Relaxed point defects in In2Sc2Ir4Ba5Sr7O24 (P2)

Each is one defect in a periodic cell, named by the atoms that it adds and removes. Nearby atoms may have rearranged, and its site needn't be the most stable one. Unless it was free, the lattice is the bulk crystal's, which may come from another functional.

One interstitial O atom (Ba10In4Ir8O49Sc4Sr14, charge -1, atomic moments summing to 0.9 μB), loosely relaxed in r2SCAN:
89
Lattice="-6.4128 0 9.502 7.3206 0 9.4998 -6.8667 9.8677 0.0011" pbc="T T T"
O -1.064 1.539 1.124
O -3.071 5.814 2.01
O -6.545 9.182 2.05
Ir -5.023 5.122 2.327
Ba -2.353 3.253 2.908
O -5.658 6.711 3.494
O -1.103 0.684 4.17
O -4.76 4.329 4.218
Sc -3.207 0.099 4.748
O -3.249 2.001 4.721
Sc -3.204 9.844 4.748
In -6.668 5.146 4.764
Sr -3.202 6.329 4.751
Sr -6.615 8.579 4.777
O 1.809 0.912 5.229
O -1.648 4.308 5.284
O -4.174 8.284 5.868
O -7.685 6.669 5.998
O -0.76 6.703 5.999
Ba -0.695 1.898 6.421
Ba -4.056 3.247 6.581
O 4.068 0.606 6.81
O 0.566 4.483 6.837
O -6.342 4.5 6.871
O -2.815 0.483 6.977
Ir 2.104 0.002 7.087
Ir -8.301 5.078 7.2
Ir -1.388 5.115 7.172
O -6.725 9.21 7.418
O -3.339 5.809 7.488
Sr -5.568 6.867 7.759
Sr -9.008 8.08 7.783
Sr -2.151 8.112 7.765
O 1.513 1.568 8.337
O -5.343 1.537 8.375
O -2.033 3.494 8.393
O -4.442 8.96 8.933
O -7.967 6.017 9.033
O -1.083 6.033 9.021
O -11.275 8.959 8.976
In 0.457 0.008 9.501
Sr -2.952 1.338 9.499
Sr 3.869 1.337 9.502
Ba -6.415 3.731 9.499
Ba 0.453 3.72 9.502
Sc -9.866 5.093 9.516
Sc -2.956 5.089 9.485
In 0.458 9.856 9.502
O -4.857 6.013 9.966
O 1.99 6.033 9.975
O -1.538 8.956 10.026
O -8.377 8.962 10.067
O -3.882 3.477 10.572
O 2.944 3.5 10.607
O -0.598 1.568 10.664
Sr -0.377 6.839 11.245
Sr -7.255 6.866 11.24
Sr -10.672 8.113 11.239
Sr -3.817 8.075 11.215
O -2.567 5.731 11.483
O -6.097 9.208 11.584
Ir -4.521 5.078 11.8
Ir -1.192 0.004 11.911
Ir -1.185 9.804 11.869
O 3.72 0.47 12
O -6.478 4.499 12.131
O -3.156 0.609 12.186
O 0.346 4.485 12.163
Ba -5.37 1.882 12.46
Ba -1.92 3.197 12.481
Ba 1.622 1.905 12.592
O -5.14 6.667 13.003
O -1.774 8.238 13.075
O -8.651 8.285 13.131
O -4.236 4.197 13.669
O -0.901 0.915 13.769
In -6.154 5.141 14.238
Sr -6.217 8.573 14.219
Sr -2.749 6.366 14.25
O 1.993 0.666 14.838
O -1.263 4.196 14.831
O -3.73 8.235 15.426
Ba -0.131 1.878 16.044
Ba -3.58 3.196 16.015
Ir -4.318 9.8 16.632
O -2.934 5.731 17.016
O -6.274 9.172 16.96
Sr -5.124 6.836 17.255
O -1.622 3.478 17.927

One interstitial Ba atom (Ba11In4Ir8O48Sc4Sr14, charge +2), loosely relaxed in r2SCAN:
89
Lattice="-6.4128 0 9.502 7.3206 0 9.4998 -6.8667 9.8677 0.0011" pbc="T T T"
O -1.113 1.641 1.084
O -3.057 5.75 2.026
O -6.553 9.259 2.034
Ir -5.019 5.098 2.348
Ba -2.486 3.171 2.922
O -5.625 6.683 3.551
O -1.327 0.962 4.22
O -4.724 4.17 4.191
In -0.102 4.923 4.529
Sc -3.168 0.044 4.708
Sc 3.61 0.008 4.702
Sr -3.283 6.361 4.726
Sr -6.606 8.667 4.743
In -6.587 5.091 4.777
O 1.767 0.911 5.198
O -1.864 4.175 5.347
O -4.191 8.306 5.85
O -0.728 6.603 5.924
O -7.64 6.686 5.941
Ba -0.593 1.877 6.527
Ba -4.05 3.22 6.53
O 0.493 4.421 6.749
O -2.808 0.649 6.804
O 4.061 0.618 6.767
O -6.375 4.51 6.862
Ir -4.738 0 7.072
Ir 2.099 0.013 7.066
Ir -8.336 5.119 7.161
Ir -1.436 5.097 7.17
O -6.73 9.217 7.388
O -3.377 5.801 7.488
Sr -5.603 6.887 7.743
Sr -9.027 8.138 7.744
Sr -2.236 8.149 7.745
O -5.334 1.575 8.287
O 1.52 1.578 8.335
Sr 1.015 7.097 8.303
O -2.09 3.524 8.404
O -4.437 8.98 8.906
O -8.009 6.054 8.984
O -1.104 6.058 9.007
O -11.315 9.011 8.957
In 0.427 0.019 9.449
Ba -6.434 3.771 9.448
In -6.429 0.124 9.49
Sr -2.99 1.376 9.469
Sr 3.863 1.361 9.478
Ba 0.431 3.742 9.477
Sc -9.869 5.102 9.521
Sc -3.009 5.12 9.481
O -4.887 6.057 9.974
O -8.423 8.995 10.021
O -1.506 8.988 10.02
O 1.964 6.08 10.095
O -0.644 1.601 10.6
O -3.916 3.524 10.563
O 2.92 3.506 10.583
Sr -7.295 6.9 11.17
Sr -0.366 6.914 11.246
Sr -10.668 8.16 11.246
Sr -3.848 8.153 11.174
O -2.61 5.815 11.491
O -6.142 9.244 11.49
Ir -1.25 0.046 11.847
Ir -4.569 5.114 11.796
Ir 5.673 0.058 11.852
O -6.543 4.453 12.003
O 3.692 0.623 12.149
O -3.196 0.661 12.136
O 0.311 4.537 12.173
Ba -5.409 1.903 12.423
Ba 1.447 1.915 12.444
Ba -1.978 3.196 12.422
O -5.286 6.641 12.988
O -1.676 8.352 13.042
O -8.762 8.328 13.062
O -0.989 1.013 13.704
O -4.347 4.285 13.716
Sr -2.193 6.319 13.882
Ba -6.291 8.77 14.181
O 2.304 0.961 14.729
O -1.245 4.193 14.792
Sr -4.545 6.209 15.33
O -3.524 8.32 15.293
Ba -0.131 1.914 16.001
Ba -3.558 3.107 15.995
O -6.289 9.247 16.956
O -3.005 5.79 17.067
O -1.651 3.522 17.881

One interstitial Sr atom (Ba10In4Ir8O48Sc4Sr15, charge +2), loosely relaxed in r2SCAN:
89
Lattice="-6.4128 0 9.502 7.3206 0 9.4998 -6.8667 9.8677 0.0011" pbc="T T T"
O -1.097 1.518 1.125
Sr -4.289 8.08 1.732
O -2.996 5.738 1.903
O -6.584 9.163 2.073
Ir -4.985 5.062 2.311
Ba -2.441 3.054 2.965
O -5.68 6.63 3.534
O -4.751 4.133 4.179
O -1.362 0.855 4.263
Sr -6.72 8.609 4.727
Sc -3.269 9.839 4.783
Sr -3.803 6.263 5.09
O 1.741 0.897 5.258
O -1.644 4.231 5.254
O -7.7 6.627 5.917
O -4.316 8.296 5.944
O -0.684 6.61 5.971
Ba -0.595 1.837 6.549
Ba -4.031 3.116 6.526
O -2.82 0.583 6.801
O 4.032 0.579 6.837
O -6.307 4.483 6.8
O 0.541 4.398 6.976
Ir 2.054 0.003 7.131
Ir -8.301 5.043 7.125
Ir -11.637 9.836 7.101
Ir -1.431 5.069 7.171
O -3.396 5.754 7.479
O -6.773 9.202 7.456
Sr -5.639 6.863 7.733
Sr -9.074 8.104 7.725
Sr -2.15 8.096 7.781
O -5.348 1.533 8.363
O 1.514 1.584 8.396
O -2.096 3.47 8.391
O -7.966 6.031 8.877
O -11.314 8.934 8.941
O -1.123 6.002 9
O -4.5 8.939 8.969
In 0.431 0.063 9.507
Sr -3.007 1.312 9.51
Sr 3.874 1.304 9.493
Ba -6.434 3.685 9.492
Ba 0.42 3.713 9.531
Sc -9.864 5.053 9.455
Sc -2.996 5.067 9.492
In 0.438 9.82 9.499
O -4.899 6.004 9.966
O 2.003 5.999 9.989
O -8.416 8.959 10.028
O -1.552 8.923 10.053
O -3.908 3.475 10.584
O 2.968 3.47 10.584
O -0.659 1.508 10.71
Sr -7.02 7.04 10.687
Sr -0.397 6.83 11.226
Sr -3.772 8.093 11.238
O -2.624 5.748 11.489
O -6.114 9.173 11.576
Ir -4.568 5.054 11.808
Ir -8.113 9.79 11.932
Ir -1.225 9.824 11.895
O 0.373 4.452 12.115
O -3.175 0.591 12.199
O 3.68 0.568 12.19
O -6.491 4.364 12.223
Ba -5.402 1.82 12.45
Ba 1.449 1.846 12.475
Ba -1.95 3.152 12.453
O -5.304 6.575 13.068
O -1.807 8.25 13.118
Sr -7.864 6.154 13.156
O -8.869 8.252 13.204
O -4.135 4.132 13.633
O -0.914 0.812 13.786
In 0.588 5.03 14.197
Sr -2.721 6.303 14.242
Sc -2.765 9.803 14.247
Sr -6.102 8.658 14.32
In -5.888 4.893 14.455
O 2.239 0.868 14.733
O -1.274 4.105 14.784
O -3.732 8.253 15.365
Ba -0.126 1.847 16.034
Ba -3.523 3.116 16.053
O -2.942 5.7 16.943
O -6.283 9.175 16.928
Sr -5.126 6.845 17.292
O -1.602 3.455 17.893

One interstitial Sr atom (Ba10In4Ir8O48Sc4Sr15, charge +1, atomic moments summing to 0.7 μB), loosely relaxed in r2SCAN:
89
Lattice="-6.4128 0 9.502 7.3206 0 9.4998 -6.8667 9.8677 0.0011" pbc="T T T"
O -1.095 1.523 1.126
O -3.001 5.736 1.953
O -6.581 9.171 2.084
Ir -4.995 5.063 2.319
Ba -2.419 3.086 2.98
O -5.689 6.636 3.532
O -4.797 4.12 4.177
O -1.364 0.86 4.267
Sr -6.714 8.627 4.73
Sc -3.255 9.826 4.768
In 0.561 4.622 4.97
Sr -3.784 6.25 5.056
O 1.758 0.881 5.247
O -1.904 4.285 5.302
O -7.715 6.631 5.918
O -4.311 8.295 5.923
O -0.744 6.663 6.027
Ba -0.599 1.87 6.549
Ba -4.041 3.128 6.529
O -2.818 0.584 6.804
O 4.043 0.577 6.827
O -6.317 4.491 6.794
Ir 2.065 0 7.12
O 0.541 4.464 7.1
Ir -8.311 5.043 7.128
Ir -11.634 9.835 7.106
Ir -1.456 5.093 7.194
O -6.767 9.204 7.436
O -3.424 5.763 7.48
Sr -5.635 6.867 7.73
Sr -9.077 8.098 7.721
Sr -2.147 8.092 7.773
O -5.346 1.522 8.368
O 1.522 1.576 8.394
O -2.102 3.475 8.402
O -7.984 6.036 8.878
O -11.307 8.937 8.946
O -1.106 6.016 9.019
O -4.488 8.942 8.962
In 0.436 0.035 9.496
Sr -3.003 1.318 9.503
Sr 3.879 1.306 9.503
Ba -6.426 3.682 9.457
Ba 0.419 3.71 9.547
Sc -9.866 5.058 9.475
Sc -2.995 5.079 9.49
In 0.444 9.82 9.509
O -4.911 6.029 9.945
O 2.018 6.012 9.997
O -8.414 8.942 10.026
O -1.551 8.93 10.057
O -3.903 3.482 10.563
O 2.969 3.469 10.597
O -0.649 1.492 10.688
Sr -7.051 6.987 10.729
Sr -0.401 6.838 11.232
Sr -10.689 8.076 11.239
Sr -3.787 8.083 11.242
O -2.608 5.756 11.495
O -6.111 9.158 11.568
Ir -4.559 5.071 11.777
Ir -8.101 9.782 11.921
Ir -1.225 9.833 11.898
O -6.543 4.432 11.991
O 0.359 4.464 12.112
O -3.17 0.579 12.197
O 3.68 0.576 12.186
Ba -1.924 3.145 12.431
Ba 1.457 1.839 12.474
Ba -5.399 1.865 12.461
O -5.277 6.565 13.074
O -1.811 8.259 13.121
Sr -7.765 6.129 13.244
O -8.827 8.237 13.192
O -3.991 4.15 13.552
O -0.897 0.807 13.778
In 0.575 5.044 14.198
Sr -2.746 6.301 14.227
Sc -2.762 9.809 14.249
Sr -6.094 8.628 14.332
O 2.235 0.862 14.734
O -1.269 4.094 14.79
O -3.724 8.257 15.368
Ba -0.122 1.843 16.029
Ba -3.522 3.108 16.047
O -6.28 9.183 16.938
O -2.947 5.694 16.954
Sr -5.141 6.831 17.287
O -1.611 3.454 17.896

One interstitial Sc atom (Ba10In4Ir8O48Sc5Sr14, charge +3), loosely relaxed in r2SCAN:
89
Lattice="-6.4128 0 9.502 7.3206 0 9.4998 -6.8667 9.8677 0.0011" pbc="T T T"
O -1.08 1.55 1.114
O -3.091 5.921 1.78
O -6.57 9.224 2.08
Ir -4.988 5.13 2.308
Sr -4.402 8.282 2.312
Ba -2.393 3.168 3.011
O -5.649 6.655 3.559
O -1.347 0.903 4.241
O -4.689 4.204 4.15
In -6.636 5.066 4.749
Sr -6.641 8.643 4.749
Sc -3.168 9.866 4.849
Sr -3.181 6.293 4.868
O 1.802 0.897 5.257
O -1.695 4.168 5.321
O -7.632 6.65 5.931
O -4.2 8.284 5.87
O -0.797 6.64 5.973
Ba -0.552 1.917 6.515
Ba -4.026 3.178 6.513
O -2.802 0.648 6.715
O -6.348 4.467 6.849
O 4.09 0.597 6.855
O 0.574 4.462 6.852
Ir -11.58 9.806 7.072
Ir -4.75 9.861 7.115
Ir -8.288 5.128 7.188
Ir -1.407 5.055 7.187
Sr -8.875 8.274 7.187
O -6.705 9.221 7.419
O -3.359 5.733 7.486
Sr -5.551 6.845 7.758
Sr -2.145 8.079 7.786
O -5.279 1.459 8.401
O 1.539 1.548 8.386
O -2.066 3.459 8.409
O -11.124 8.764 8.878
O -4.442 8.932 8.948
O -1.082 6.004 9.015
O -8.063 6.145 9.006
Sr 3.89 1.237 9.5
Sr -2.975 1.331 9.501
Ba -6.365 3.695 9.486
Ba 0.4 3.694 9.513
Sc 3.881 4.734 9.494
Sc -2.977 5.067 9.501
Sc -9.835 7.265 9.508
In -6.407 9.825 9.51
In 0.451 9.828 9.492
O -4.876 6.004 9.988
O 2.104 6.12 9.976
O -8.549 8.767 10.129
O -1.512 8.932 10.054
O -0.671 1.459 10.605
O 2.916 3.414 10.639
O -3.893 3.461 10.59
Sr -0.404 6.844 11.244
Sr -3.809 8.08 11.215
Sr -7.137 6.812 11.315
O -2.597 5.734 11.517
O -6.147 9.138 11.556
Ir -4.548 5.055 11.814
Ir -8.104 9.807 11.935
Ir -1.205 9.863 11.887
O 3.688 0.597 12.146
O -6.53 4.462 12.15
O 0.398 4.462 12.15
O -3.15 0.65 12.287
Ba 1.449 1.849 12.467
Ba -5.4 1.92 12.489
Ba -1.929 3.179 12.481
O -5.16 6.64 13.029
O -1.756 8.285 13.131
O -8.678 8.276 13.224
O -0.848 0.878 13.747
O -4.258 4.17 13.679
Sr -2.77 6.292 14.136
Sc -2.786 9.865 14.155
In -6.184 5.092 14.253
Sr -6.184 8.593 14.254
O 2.214 0.875 14.758
O -1.26 4.192 14.85
O -3.691 8.275 15.28
Ba -0.08 1.847 16.038
Ba -3.567 3.165 15.985
O -6.217 9.135 16.953
O -2.867 5.907 17.205
Sr -5.224 6.811 17.189
O -1.554 3.415 17.86

One interstitial Sc atom (Ba10In4Ir8O48Sc5Sr14, charge +2, atomic moments summing to 0.8 μB), loosely relaxed in r2SCAN:
89
Lattice="-6.4128 0 9.502 7.3206 0 9.4998 -6.8667 9.8677 0.0011" pbc="T T T"
O -1.067 1.541 1.111
O -3.087 5.899 1.832
O -6.567 9.215 2.079
Ir -4.991 5.123 2.311
Sr -4.381 8.246 2.333
Ba -2.401 3.183 2.996
O -5.66 6.645 3.569
O -1.334 0.898 4.236
O -4.691 4.197 4.16
Sc 3.698 0.005 4.848
In -6.637 5.059 4.75
Sr -6.641 8.639 4.751
Sr -3.183 6.288 4.86
O 1.799 0.897 5.26
O -1.7 4.17 5.32
O -7.621 6.644 5.928
O -4.194 8.281 5.873
O -0.796 6.64 5.974
Ba -0.557 1.911 6.516
Ba -4.028 3.176 6.514
O -2.811 0.655 6.717
O -6.339 4.457 6.847
O 0.563 4.458 6.843
O 4.088 0.594 6.86
Ir -11.594 9.818 7.058
Ir -4.752 9.858 7.117
Ir -8.286 5.122 7.189
Ir -1.411 5.055 7.186
Sr -8.893 8.245 7.175
O -6.707 9.215 7.418
O -3.363 5.734 7.487
Sr -5.569 6.837 7.761
Sr -2.145 8.08 7.783
O -5.286 1.47 8.391
O 1.53 1.542 8.388
O -2.063 3.458 8.408
O -11.158 8.806 8.859
O -4.445 8.929 8.95
O -1.089 6.006 9.012
O -8.025 6.122 9.01
Sr -2.975 1.32 9.5
Sr 3.892 1.256 9.5
Ba -6.393 3.711 9.484
Ba 0.428 3.711 9.515
Sc 3.887 4.769 9.498
Sc -2.978 5.062 9.501
Sc -9.845 7.297 9.505
In -6.421 9.819 9.512
In 0.467 9.819 9.487
O -4.87 6.005 9.99
O 2.066 6.106 9.981
O -1.509 8.928 10.05
O -8.525 8.807 10.143
O -0.664 1.47 10.613
O -3.894 3.459 10.591
O 2.921 3.405 10.653
Sr -0.387 6.836 11.24
Sr -3.81 8.08 11.216
Sr -7.167 6.8 11.304
O -2.593 5.735 11.514
O -6.139 9.137 11.561
Ir -4.545 5.056 11.815
Ir -8.091 9.818 11.946
Ir -1.2 9.857 11.882
O 3.693 0.594 12.139
O -6.519 4.457 12.159
O 0.386 4.453 12.154
O -3.14 0.656 12.286
Ba -5.396 1.914 12.487
Ba 1.454 1.857 12.46
Ba -1.929 3.179 12.482
O -5.161 6.64 13.028
O -1.761 8.282 13.125
O -8.656 8.285 13.241
O -4.254 4.172 13.681
O -0.847 0.892 13.764
Sr -2.767 6.289 14.144
Sc 4.084 0.004 14.15
In -6.184 5.091 14.252
Sr -6.184 8.6 14.252
O 2.217 0.891 14.737
O -1.262 4.19 14.842
O -3.709 8.285 15.261
Ba -0.086 1.856 16.045
Ba -3.56 3.181 16.002
O -6.226 9.136 16.941
O -2.871 5.894 17.163
Sr -5.2 6.801 17.199
O -1.559 3.407 17.845

One interstitial Ir atom (Ba10In4Ir9O48Sc4Sr14, charge +3), loosely relaxed in r2SCAN:
89
Lattice="-6.4128 0 9.502 7.3206 0 9.4998 -6.8667 9.8677 0.0011" pbc="T T T"
O -1.099 1.565 1.141
O -3.146 6.054 1.749
O -6.626 9.26 2.117
Ir -4.998 5.183 2.258
Sr -4.521 8.42 2.83
Ba -2.398 3.189 2.958
O -5.803 6.623 3.557
O -4.65 4.245 4.079
O -1.387 0.918 4.259
In -6.629 5.036 4.708
Sr -3.12 6.282 4.896
Sr -6.82 8.624 4.865
O 1.786 0.827 5.23
O -1.679 4.163 5.31
O -4.179 8.274 5.834
O -7.647 6.596 5.926
O -0.769 6.63 5.976
Ba -0.565 1.878 6.533
Ba -3.988 3.167 6.479
O -2.788 0.547 6.784
O -6.267 4.425 6.792
O 0.575 4.44 6.827
O 4.091 0.587 6.871
Ir -8.232 5.001 7.108
Ir -11.586 9.783 7.102
Ir -4.75 9.824 7.102
Ir -1.383 5.044 7.18
O -6.704 9.168 7.441
O -3.331 5.724 7.47
Sr -8.92 8.038 7.508
Sr -5.535 6.799 7.734
Sr -2.115 8.074 7.811
O -5.297 1.48 8.353
O 1.548 1.524 8.358
O -2.05 3.448 8.393
O -7.827 5.917 8.919
O -4.419 8.928 8.937
O -1.057 5.989 9.005
O -11.269 8.95 8.952
Sc -9.751 5.019 9.328
Sr -2.989 1.349 9.52
Sr 3.899 1.336 9.48
Ba -6.356 3.675 9.469
Ba 0.47 3.695 9.471
Sc -2.963 5.065 9.489
In -6.374 9.829 9.494
In 0.423 9.861 9.518
O 2.05 6.133 9.919
O -4.844 6.012 9.969
Ir -10.25 7.587 9.981
O -1.531 8.958 10.07
O -8.622 8.835 10.155
O -0.653 1.449 10.587
O -3.887 3.473 10.577
O 3.024 3.594 10.554
Sr -7.173 6.801 11.188
Sr -0.419 6.865 11.245
Sr -3.812 8.085 11.214
O -2.594 5.739 11.503
O -6.175 9.112 11.524
Ir -4.545 5.07 11.795
Ir 5.624 0.015 11.903
Ir -8.104 9.815 11.926
O 0.434 4.421 12.078
O -6.534 4.487 12.121
O 3.663 0.605 12.179
O -3.092 0.759 12.316
Ba -1.911 3.21 12.435
Ba -5.412 1.946 12.507
Ba 1.47 1.853 12.46
O -5.157 6.646 13.006
O -1.796 8.288 13.126
O -8.608 8.318 13.287
O -0.779 0.884 13.715
O -4.255 4.175 13.652
In -6.173 5.091 14.228
Sr -2.756 6.274 14.178
Sr -6.181 8.562 14.227
Sc -2.775 9.821 14.218
Sc -2.658 0.044 14.395
O 2.232 0.836 14.794
O -1.226 4.127 14.767
O -3.697 8.227 15.356
Ba -0.068 1.843 16.031
Ba -3.559 3.151 15.965
O -2.882 5.632 16.853
O -6.218 9.138 16.951
Sr -5.126 6.778 17.121
O -1.544 3.399 17.831

One interstitial Ir atom (Ba10In4Ir9O48Sc4Sr14, charge +1), loosely relaxed in r2SCAN:
89
Lattice="-6.4128 0 9.502 7.3206 0 9.4998 -6.8667 9.8677 0.0011" pbc="T T T"
Ir -5.716 9.054 0.798
O -1.232 1.611 1.216
O -2.944 5.576 2.024
Ir -4.965 5.023 2.336
O -6.733 9.15 2.41
Ba -2.415 3.176 3.038
O -5.545 6.63 3.563
O -4.71 4.148 4.21
O -1.362 0.842 4.277
In -6.62 5.122 4.749
Sr -6.608 8.575 4.84
Sc -3.188 9.825 4.811
Sr -3.165 6.249 4.888
O 1.795 0.869 5.259
O -1.677 4.144 5.358
O -4.159 8.248 5.911
O -0.781 6.616 6.005
O -7.665 6.653 5.975
Ba -0.587 1.842 6.539
Ba -4.006 3.18 6.529
O -2.834 0.587 6.789
O -6.3 4.49 6.838
O 4.074 0.597 6.85
O 0.564 4.444 6.876
Ir -4.762 9.837 7.119
Ir -1.399 5.042 7.211
Ir -8.278 5.065 7.17
O -6.724 9.164 7.421
O -3.36 5.722 7.505
Sr -5.578 6.819 7.777
Sr -2.208 8.049 7.767
Sr -8.958 8.05 7.753
O -5.43 1.587 8.175
O 1.475 1.527 8.368
O -2.059 3.448 8.44
O -11.093 8.922 8.703
O -7.942 5.997 9.007
O -1.099 6.017 9.028
O -4.476 8.913 8.953
In 6.707 0.35 9.099
Sr -2.986 1.318 9.549
Sr 3.708 1.366 9.528
Ba -6.417 3.73 9.498
Ba 0.442 3.71 9.517
Sc -9.823 5.026 9.488
Sc -2.977 5.051 9.518
In -6.439 9.798 9.514
O 2.071 5.939 9.99
O -4.869 5.986 10.006
O -8.367 8.875 10.1
O -1.715 9.014 10.081
O -3.909 3.435 10.596
O 2.943 3.433 10.603
O -0.649 1.501 10.657
Sr -7.123 6.763 11.238
Sr -0.376 6.795 11.246
Sr -3.831 8.068 11.236
O -2.584 5.707 11.513
Sr -10.227 7.804 11.553
O -6.084 9.153 11.588
Ir -4.535 5.03 11.835
Ir -8.041 9.812 11.946
Ir -1.276 9.857 11.926
O 3.657 0.597 12.164
O -6.494 4.419 12.18
O 0.373 4.481 12.157
O -3.114 0.564 12.293
Ba -5.366 1.852 12.482
Ba 1.462 1.859 12.465
Ba -1.946 3.173 12.478
O -5.15 6.612 13.042
O -1.838 8.264 13.109
O -8.546 8.236 13.256
O -4.245 4.144 13.693
O -0.871 0.883 13.755
Sr -6.197 8.565 14.237
Sc -2.783 9.814 14.243
In -6.173 5.073 14.273
Sr -2.76 6.305 14.251
O 2.206 0.891 14.717
O -1.252 4.209 14.79
O -3.721 8.261 15.36
Ba -0.151 1.986 15.867
Ba -3.57 3.176 16.025
Ir -4.33 9.845 16.533
O -6.302 9.195 16.739
O -2.912 5.722 16.986
Sr -5.142 6.805 17.287
O -1.598 3.444 17.889

One interstitial Ir atom (Ba10In4Ir9O48Sc4Sr14, charge +2, atomic moments summing to 1 μB), loosely relaxed in r2SCAN:
89
Lattice="-6.4128 0 9.502 7.3206 0 9.4998 -6.8667 9.8677 0.0011" pbc="T T T"
O -1.094 1.566 1.137
O -3.135 6.04 1.759
O -6.615 9.256 2.118
Ir -4.998 5.17 2.262
Sr -4.511 8.416 2.834
Ba -2.402 3.191 2.951
O -5.8 6.62 3.564
O -4.65 4.233 4.093
O -1.385 0.92 4.26
In -6.627 5.029 4.71
Sr -3.123 6.275 4.893
Sr -6.821 8.623 4.861
O 1.783 0.832 5.231
O -1.676 4.161 5.304
O -4.177 8.271 5.831
O -7.647 6.596 5.925
O -0.771 6.632 5.972
Ba -0.564 1.878 6.535
Ba -3.98 3.156 6.484
O -2.779 0.551 6.78
O -6.257 4.421 6.792
O 0.576 4.441 6.826
O 4.094 0.588 6.871
Ir -8.231 4.999 7.11
Ir -11.59 9.793 7.094
Ir -4.75 9.823 7.1
Ir -1.384 5.044 7.178
O -6.708 9.163 7.438
O -3.334 5.727 7.47
Sr -8.928 8.037 7.513
Sr -5.541 6.797 7.736
Sr -2.117 8.076 7.809
O -5.297 1.488 8.358
O 1.545 1.525 8.362
O -2.047 3.449 8.397
O -7.824 5.929 8.927
O -4.42 8.927 8.939
O -1.063 5.994 9.005
O -11.283 8.957 8.966
Sc -9.746 5.026 9.324
Sr -2.987 1.331 9.517
Sr 3.902 1.334 9.48
Ba -6.364 3.689 9.471
Ba 0.468 3.7 9.472
Sc -2.961 5.065 9.491
In -6.385 9.824 9.49
In 0.427 9.857 9.517
O 2.037 6.118 9.91
O -4.837 6.02 9.967
Ir -10.263 7.582 9.996
O -8.614 8.844 10.126
O -1.528 8.951 10.067
O 3.024 3.587 10.545
O -0.655 1.452 10.581
O -3.891 3.47 10.573
Sr -7.186 6.811 11.191
Sr -0.404 6.864 11.241
Sr -3.807 8.086 11.216
O -2.588 5.739 11.501
O -6.168 9.112 11.518
Ir -4.544 5.072 11.794
Ir 5.628 0.014 11.902
Ir -8.1 9.821 11.93
O 0.427 4.412 12.085
O -6.536 4.49 12.124
O 3.661 0.608 12.176
O -3.097 0.762 12.326
Ba -1.914 3.205 12.429
Ba -5.416 1.945 12.508
Ba 1.465 1.85 12.452
O -5.156 6.649 13.01
O -1.796 8.287 13.127
O -8.602 8.316 13.293
O -0.785 0.891 13.733
O -4.259 4.173 13.654
In -6.173 5.093 14.227
Sr -2.754 6.273 14.184
Sr -6.18 8.573 14.228
Sc -2.777 9.827 14.219
Sc -2.658 0.046 14.394
O 2.237 0.849 14.77
O -1.226 4.12 14.758
O -3.698 8.231 15.349
Ba -0.063 1.841 16.039
Ba -3.556 3.153 15.964
O -2.893 5.631 16.851
O -6.229 9.14 16.953
Sr -5.124 6.791 17.121
O -1.544 3.394 17.831

One interstitial In atom (Ba10In5Ir8O48Sc4Sr14, charge +3), loosely relaxed in r2SCAN:
89
Lattice="-6.4128 0 9.502 7.3206 0 9.4998 -6.8667 9.8677 0.0011" pbc="T T T"
O -1.077 1.549 1.141
O -3.073 5.847 1.862
O -6.579 9.222 2.122
Ir -4.982 5.112 2.324
Sr -4.422 8.306 2.371
Ba -2.386 3.159 3.033
O -5.638 6.641 3.575
O -4.686 4.189 4.163
O -1.34 0.895 4.267
Sc 3.718 0.003 4.848
In -6.629 5.063 4.761
Sr -6.628 8.648 4.76
Sr -3.164 6.291 4.865
O 1.818 0.896 5.255
O -1.684 4.175 5.332
O -7.616 6.641 5.949
O -4.183 8.284 5.858
O -0.783 6.647 5.985
Ba -0.554 1.92 6.523
Ba -4 3.178 6.528
O -2.802 0.663 6.737
O 4.112 0.591 6.853
O -6.336 4.457 6.858
O 0.585 4.466 6.861
Ir -11.578 9.812 7.102
Ir -4.728 9.861 7.108
Ir -8.274 5.114 7.2
Ir -1.395 5.06 7.196
Sr -8.834 8.304 7.155
O -6.676 9.222 7.403
O -3.347 5.735 7.494
Sr -5.531 6.841 7.77
Sr -2.134 8.082 7.797
O -5.293 1.475 8.403
O 1.554 1.548 8.38
O -2.052 3.469 8.42
O -4.426 8.933 8.946
O -1.074 6.011 9.023
O -7.997 6.079 9.019
O -11.196 8.849 8.982
Sr 3.9 1.23 9.51
Sr -2.969 1.342 9.512
Ba -6.348 3.701 9.507
Ba 0.413 3.701 9.517
Sc 3.898 4.721 9.51
Sc -2.967 5.073 9.513
In -9.836 7.286 9.508
In -6.388 9.832 9.504
In 0.453 9.832 9.52
O -4.861 6.01 10.002
O 2.063 6.081 10.006
O -8.479 8.849 10.044
O -1.508 8.933 10.077
O -0.643 1.476 10.62
O 2.929 3.407 10.647
O -3.881 3.469 10.605
Sr -3.804 8.082 11.225
Sr -7.132 6.809 11.327
Sr -0.403 6.841 11.256
O -2.589 5.738 11.53
O -6.138 9.137 11.552
Ir -4.54 5.06 11.828
Ir -8.091 9.812 11.923
Ir -1.206 9.861 11.916
O 3.687 0.592 12.169
O -6.52 4.465 12.163
O 0.4 4.458 12.164
O -3.133 0.665 12.287
Ba 1.464 1.84 12.485
Ba -5.384 1.92 12.5
Ba -1.932 3.181 12.496
O -5.155 6.647 13.039
O -8.658 8.274 13.211
O -1.75 8.285 13.166
O -0.833 0.865 13.74
O -4.251 4.176 13.693
Sc 4.08 0.002 14.175
Sr -2.767 6.291 14.159
In -6.175 5.098 14.263
Sr -6.176 8.595 14.262
O 2.217 0.862 14.782
O -1.25 4.191 14.861
O -3.69 8.272 15.315
Ba -0.083 1.837 16.04
Ba -3.549 3.159 15.993
O -6.211 9.137 16.972
O -2.862 5.85 17.163
Sr -5.218 6.81 17.199
O -1.544 3.408 17.875
